Relaxed surfaces of AlZn4CuS6 (C2)

Miller indices refer to the conventional cell with roughly a = 5.4 Å, b = 16.2 Å, c = 5.4 Å, beta = 90.1°. A slab's termination, or an adsorbate's site, needn't be the most stable one. Unless it was free, the lattice is the bulk crystal's, which may come from another functional.

A (10-1) slab (4 Al, 4 Cu, 24 S and 16 Zn atoms), relaxed in r2SCAN with the first 24 atoms held:
48
Lattice="7.5741 0 0 0 16.0555 0 0 0 19.9015" pbc="T T F"
S 3.788 1.328 9.043
S 7.569 1.328 8.964
Zn 1.891 2.776 9.004
Zn 5.678 2.764 9.004
S 0.041 6.723 9.012
S 3.742 6.723 8.995
Al 1.891 8.014 9.004
Zn 5.678 8.005 9.004
S 3.824 12.084 8.996
S 7.533 12.084 9.011
Zn 1.891 13.345 9.004
Cu 5.678 13.425 9.004
S 1.85 4.056 10.905
S 5.716 4.056 10.89
Zn 3.783 5.317 10.898
Cu 7.57 5.398 10.898
S 1.886 9.355 10.858
S 5.679 9.355 10.937
Zn 3.783 10.803 10.898
Zn 7.57 10.792 10.898
S 1.932 14.751 10.906
S 5.633 14.751 10.889
Al 3.783 16.042 10.898
Zn 7.57 16.032 10.898
S 5.684 14.65 6.908
S 1.915 3.872 7.023
S 5.681 9.236 7.009
S 1.814 14.663 7.002
S 5.635 3.929 7.059
S 1.892 9.239 7.109
Zn 0.007 4.882 7.519
Zn 3.793 15.684 7.539
Cu 3.752 4.94 7.626
Zn 3.83 10.352 7.57
Zn 7.529 10.358 7.576
Al 7.494 15.633 7.606
Zn 1.844 2.324 12.331
Zn 5.719 2.33 12.326
Al 5.754 7.605 12.295
Cu 1.922 12.968 12.276
Zn 1.881 7.656 12.362
Zn 5.667 12.91 12.383
S 3.782 1.212 12.792
S 0.039 11.957 12.842
S 7.567 1.208 12.893
S 3.86 6.636 12.9
S 3.759 11.9 12.878
S 7.564 6.623 12.994

A (10-1) slab with CO added as an adsorbate (4 Al, 1 C, 4 Cu, 1 O, 24 S and 16 Zn atoms), relaxed in r2SCAN with the first 24 atoms held:
50
Lattice="7.5741 0 0 0 16.0555 0 0 0 19.9015" pbc="T T F"
S 5.684 14.65 5.658
S 1.915 3.872 5.773
S 5.635 3.929 5.809
S 5.681 9.236 5.759
S 1.814 14.663 5.752
S 1.892 9.239 5.859
Zn 0.007 4.882 6.269
Zn 3.83 10.352 6.32
Zn 7.529 10.358 6.326
Zn 3.793 15.684 6.289
Cu 3.752 4.94 6.376
Al 7.494 15.633 6.356
S 7.569 1.328 7.714
S 3.742 6.723 7.745
S 3.824 12.084 7.746
S 3.788 1.328 7.793
Zn 1.891 2.776 7.754
Zn 5.678 2.764 7.754
S 0.041 6.723 7.762
Al 1.891 8.014 7.754
Zn 5.678 8.005 7.754
S 7.533 12.084 7.761
Zn 1.891 13.345 7.754
Cu 5.678 13.425 7.754
Zn 3.745 5.288 9.643
S 1.896 9.367 9.598
S 5.643 14.756 9.646
S 1.773 4.103 9.691
S 5.724 4.096 9.676
S 5.709 9.383 9.689
S 1.928 14.724 9.658
Al 3.773 16.03 9.694
Zn 0.009 -0.001 9.799
Cu 7.497 5.606 9.822
Zn 0.055 10.902 9.781
Zn 3.745 10.888 9.763
Al 5.782 7.601 11.005
Zn 1.836 2.373 11.104
Zn 5.712 2.365 11.095
Zn 1.919 7.687 11.127
Zn 5.662 12.96 11.206
S 3.77 1.24 11.557
S 3.883 6.641 11.635
S 7.562 1.264 11.728
S 3.724 11.997 11.696
S 0.066 12.07 11.679
Cu 1.923 13.44 11.709
S 0.019 6.719 11.856
C 1.941 14.529 13.171
O 1.954 15.077 14.167

A (10-1) slab with CO added as an adsorbate (4 Al, 1 C, 4 Cu, 1 O, 24 S and 16 Zn atoms), relaxed in r2SCAN with the first 24 atoms held:
50
Lattice="7.5741 0 0 0 16.0555 0 0 0 19.9015" pbc="T T F"
S 5.684 14.65 5.658
S 1.915 3.872 5.773
S 5.635 3.929 5.809
S 5.681 9.236 5.759
S 1.814 14.663 5.752
S 1.892 9.239 5.859
Zn 0.007 4.882 6.269
Zn 3.83 10.352 6.32
Zn 7.529 10.358 6.326
Zn 3.793 15.684 6.289
Cu 3.752 4.94 6.376
Al 7.494 15.633 6.356
S 7.569 1.328 7.714
S 3.742 6.723 7.745
S 3.824 12.084 7.746
S 3.788 1.328 7.793
Zn 1.891 2.776 7.754
Zn 5.678 2.764 7.754
S 0.041 6.723 7.762
Al 1.891 8.014 7.754
Zn 5.678 8.005 7.754
S 7.533 12.084 7.761
Zn 1.891 13.345 7.754
Cu 5.678 13.425 7.754
S 1.869 9.371 9.597
S 5.674 9.409 9.634
S 5.648 14.757 9.641
S 1.834 4.098 9.702
S 5.753 4.099 9.677
Zn 3.798 5.328 9.665
Zn 3.744 10.865 9.747
S 1.927 14.733 9.668
Al 3.781 16.041 9.7
Zn 0.009 0.019 9.807
Cu 0.015 5.552 9.785
Zn 0.017 10.88 9.766
Zn 1.854 2.369 11.112
Zn 5.72 2.376 11.095
Zn 1.804 7.664 11.11
Cu 1.911 12.985 11.096
Zn 5.655 12.977 11.163
Al 5.647 7.924 11.296
S 3.788 1.23 11.571
S 3.803 6.706 11.646
S 7.571 1.271 11.737
S 3.765 11.938 11.728
S 0.013 12.009 11.713
S 7.453 6.742 11.788
C 5.599 9.198 13.01
O 5.642 9.641 14.04

A (10-1) slab with CO added as an adsorbate (4 Al, 1 C, 4 Cu, 1 O, 24 S and 16 Zn atoms), relaxed in r2SCAN with the first 24 atoms held:
50
Lattice="7.5741 0 0 0 16.0555 0 0 0 19.9015" pbc="T T F"
S 5.684 14.65 5.658
S 1.915 3.872 5.773
S 5.635 3.929 5.809
S 5.681 9.236 5.759
S 1.814 14.663 5.752
S 1.892 9.239 5.859
Zn 0.007 4.882 6.269
Zn 3.83 10.352 6.32
Zn 7.529 10.358 6.326
Zn 3.793 15.684 6.289
Cu 3.752 4.94 6.376
Al 7.494 15.633 6.356
S 7.569 1.328 7.714
S 3.742 6.723 7.745
S 3.824 12.084 7.746
S 3.788 1.328 7.793
Zn 1.891 2.776 7.754
Zn 5.678 2.764 7.754
S 0.041 6.723 7.762
Al 1.891 8.014 7.754
Zn 5.678 8.005 7.754
S 7.533 12.084 7.761
Zn 1.891 13.345 7.754
Cu 5.678 13.425 7.754
S 1.913 9.377 9.579
S 5.64 14.752 9.648
S 1.756 4.105 9.688
S 5.695 4.107 9.676
Zn 3.711 5.322 9.662
S 5.727 9.371 9.685
Zn 3.769 10.858 9.746
S 1.918 14.752 9.652
Al 3.777 16.044 9.7
Zn 7.566 0.021 9.809
Cu 7.463 5.603 9.827
Zn 0.063 10.875 9.77
Al 5.834 7.566 10.986
Zn 1.824 2.379 11.102
Zn 5.7 2.385 11.101
Cu 1.935 13.016 11.074
Zn 5.679 12.957 11.172
Zn 2 7.975 11.394
S 3.761 1.248 11.563
S 3.911 6.672 11.628
S 7.547 1.276 11.738
S 3.768 11.949 11.715
S 0.054 12.021 11.704
S 0.098 6.742 11.823
C 2.053 9.31 13.1
O 2 9.754 14.129

A (10-1) slab (4 Al, 4 Cu, 24 S and 16 Zn atoms), relaxed in r2SCAN with the first 24 atoms held:
48
Lattice="7.5741 0 0 0 16.0555 0 0 0 19.9015" pbc="T T F"
S 5.684 14.65 5.658
S 1.915 3.872 5.773
S 5.635 3.929 5.809
S 5.681 9.236 5.759
S 1.814 14.663 5.752
S 1.892 9.239 5.859
Zn 0.007 4.882 6.269
Zn 3.83 10.352 6.32
Zn 7.529 10.358 6.326
Zn 3.793 15.684 6.289
Cu 3.752 4.94 6.376
Al 7.494 15.633 6.356
S 7.569 1.328 7.714
S 3.742 6.723 7.745
S 3.824 12.084 7.746
S 3.788 1.328 7.793
Zn 1.891 2.776 7.754
Zn 5.678 2.764 7.754
S 0.041 6.723 7.762
Al 1.891 8.014 7.754
Zn 5.678 8.005 7.754
S 7.533 12.084 7.761
Zn 1.891 13.345 7.754
Cu 5.678 13.425 7.754
Zn 3.744 5.287 9.642
S 1.899 9.367 9.599
S 1.92 14.757 9.647
S 5.643 14.764 9.638
S 1.773 4.1 9.692
S 5.723 4.097 9.675
S 5.713 9.372 9.686
Al 3.779 16.044 9.699
Zn 7.571 0.021 9.81
Cu 7.497 5.606 9.822
Zn 0.046 10.896 9.79
Zn 3.765 10.878 9.772
Al 5.786 7.59 11.003
Zn 1.834 2.374 11.111
Zn 5.709 2.376 11.106
Zn 1.924 7.685 11.123
Cu 1.931 13.023 11.075
Zn 5.67 12.978 11.18
S 3.77 1.245 11.566
S 3.886 6.636 11.636
S 7.558 1.274 11.743
S 0.044 12.05 11.709
S 3.766 11.973 11.725
S 0.025 6.716 11.858

A (10-1) slab (4 Al, 4 Cu, 24 S and 16 Zn atoms), relaxed in HSE06+D4 with the first 24 atoms held:
48
Lattice="7.5741 0 0 0 16.0555 0 0 0 19.9015" pbc="T T F"
S 5.684 14.65 5.658
S 1.915 3.872 5.773
S 5.635 3.929 5.809
S 5.681 9.236 5.759
S 1.814 14.663 5.752
S 1.892 9.239 5.859
Zn 0.007 4.882 6.269
Zn 3.83 10.352 6.32
Zn 7.529 10.358 6.326
Zn 3.793 15.684 6.289
Cu 3.752 4.94 6.376
Al 7.494 15.633 6.356
S 7.569 1.328 7.714
S 3.742 6.723 7.745
S 3.824 12.084 7.746
S 3.788 1.328 7.793
Zn 1.891 2.776 7.754
Zn 5.678 2.764 7.754
S 0.041 6.723 7.762
Al 1.891 8.014 7.754
Zn 5.678 8.005 7.754
S 7.533 12.084 7.761
Zn 1.891 13.345 7.754
Cu 5.678 13.425 7.754
Zn 3.744 5.292 9.633
S 1.894 9.372 9.576
S 1.925 14.78 9.617
S 5.635 14.78 9.631
S 1.782 4.094 9.687
S 5.713 4.092 9.669
S 5.705 9.38 9.671
Al 3.779 16.052 9.681
Zn 7.566 0.027 9.792
Cu 7.511 5.572 9.804
Zn 0.042 10.898 9.778
Zn 3.76 10.881 9.758
Al 5.756 7.637 11.017
Zn 1.836 2.374 11.115
Zn 5.702 2.379 11.108
Zn 1.905 7.711 11.124
Cu 1.93 13.059 11.084
Zn 5.661 13 11.178
S 3.767 1.225 11.552
S 3.875 6.653 11.619
S 7.554 1.267 11.732
S 0.031 12.05 11.695
S 3.768 11.964 11.716
S 7.565 6.742 11.838

A (10-1) slab with CO added as an adsorbate (4 Al, 1 C, 4 Cu, 1 O, 24 S and 16 Zn atoms), relaxed in HSE06+D4 with the first 24 atoms held:
50
Lattice="7.5741 0 0 0 16.0555 0 0 0 19.9015" pbc="T T F"
S 5.684 14.65 5.658
S 1.915 3.872 5.773
S 5.635 3.929 5.809
S 5.681 9.236 5.759
S 1.814 14.663 5.752
S 1.892 9.239 5.859
Zn 0.007 4.882 6.269
Zn 3.83 10.352 6.32
Zn 7.529 10.358 6.326
Zn 3.793 15.684 6.289
Cu 3.752 4.94 6.376
Al 7.494 15.633 6.356
S 7.569 1.328 7.714
S 3.742 6.723 7.745
S 3.824 12.084 7.746
S 3.788 1.328 7.793
Zn 1.891 2.776 7.754
Zn 5.678 2.764 7.754
S 0.041 6.723 7.762
Al 1.891 8.014 7.754
Zn 5.678 8.005 7.754
S 7.533 12.084 7.761
Zn 1.891 13.345 7.754
Cu 5.678 13.425 7.754
S 1.869 9.376 9.575
S 5.674 9.412 9.622
S 1.932 14.757 9.638
S 5.64 14.774 9.635
S 1.836 4.096 9.693
S 5.741 4.094 9.671
Zn 3.794 5.33 9.655
Zn 3.745 10.864 9.735
Al 3.78 16.049 9.681
Zn 0.006 0.025 9.788
Cu 0.002 5.548 9.788
Zn 0.014 10.882 9.756
Zn 1.855 2.374 11.11
Zn 5.714 2.377 11.096
Zn 1.81 7.696 11.116
Cu 1.907 13.02 11.102
Zn 5.645 12.995 11.16
Al 5.652 7.923 11.264
S 3.785 1.215 11.555
S 3.813 6.721 11.626
S 7.571 1.265 11.725
S 3.765 11.929 11.716
S 0 12.008 11.7
S 7.453 6.772 11.793
C 5.583 9.238 12.981
O 5.61 9.723 13.984
